Relaxed crystal structures

ZrTiO4 (P2/c), relaxed in HSE06:
{"group": "P2/c", "cell": {"a": 4.883, "b": 5.181, "c": 5.026, "beta": 97.33}, "sites": [["Zr", "2e", 0, 0.2356, 0.25], ["Ti", "2f", 0.5, 0.6933, 0.25], ["O", "4g", 0.2386, 0.0801, 0.5912], ["O", "4g", 0.2574, 0.434, -0.0025]]}

TiSnO4 (P2/c), relaxed in HSE06:
{"group": "P2/c", "cell": {"a": 4.632, "b": 5.61, "c": 5.047, "beta": 90.97}, "sites": [["Sn", "2e", 0, 0.1716, 0.25], ["Ti", "2f", 0.5, 0.6606, 0.25], ["O", "4g", 0.2352, 0.1194, 0.5925], ["O", "4g", 0.2797, 0.3926, 0.0692]]}
